Relaxed point defects in Ni3Pt7 (C2/m)

Each is one defect in a periodic cell, named by the atoms that it adds and removes. Nearby atoms may have rearranged, and its site needn't be the most stable one. Unless it was free, the lattice is the bulk crystal's, which may come from another functional.

One Ni vacancy (Ni17Pt42, net moment 26.9 μB), relaxed in r2SCAN:
59
Lattice="5.7911 -5.7783 5.2988 11.5822 0 10.5976 -2.2547 0 10.5808" pbc="T T T"
Ni 2.093 0 3.179
Pt 3.133 -1.933 4.68
Ni 5.791 -1.928 5.299
Ni -1.127 0 5.29
Pt 1.531 0 5.869
Pt 4.244 -3.865 6.299
Pt 4.234 0 6.297
Pt 6.875 -3.879 6.933
Pt 6.909 0 6.983
Ni 2.577 -1.923 7.39
Pt 5.202 -1.932 7.95
Pt -1.695 0 7.963
Ni 7.896 -1.922 8.485
Ni 0.951 0 8.495
Pt 3.533 -3.856 8.917
Pt 3.523 0 8.92
Pt 6.226 -3.855 9.569
Pt 6.205 0 9.587
Pt 8.924 -3.845 9.979
Pt 1.973 -1.93 10.023
Pt 8.933 0 10.022
Ni 11.582 -3.85 10.598
Ni 4.664 -1.938 10.589
Pt 7.355 -1.93 11.156
Pt 0.395 0 11.156
Pt 3.101 -3.855 11.609
Pt 10.035 -1.913 11.598
Pt 3.123 0 11.591
Pt 12.667 -1.899 12.231
Pt 5.795 -3.856 12.261
Pt 5.804 0 12.259
Ni 8.368 -3.855 12.689
Ni 1.431 -1.922 12.694
Ni 8.376 0 12.683
Pt 10.993 -3.846 13.249
Pt 4.126 -1.932 13.228
Pt 11.022 0 13.215
Ni 13.687 -3.856 13.784
Ni 6.751 -1.923 13.789
Pt 2.452 -3.879 14.246
Pt 9.324 -1.923 14.216
Pt 2.418 0 14.195
Pt 5.084 -3.865 14.879
Pt 12.017 -1.924 14.868
Pt 5.093 0 14.881
Pt 7.764 -3.849 15.322
Pt 7.797 0 15.31
Ni 10.455 -3.84 15.888
Pt 13.146 -3.849 16.454
Pt 6.195 -1.933 16.498
Pt 8.893 -1.924 16.908
Pt 11.586 -1.923 17.56
Ni 7.223 -3.856 17.992
Ni 7.234 0 17.999
Pt 9.917 -3.846 18.527
Ni 12.542 -3.855 19.087
Pt 8.243 -1.899 19.545
Pt 10.875 -1.913 20.178
Pt 11.986 -3.845 21.797
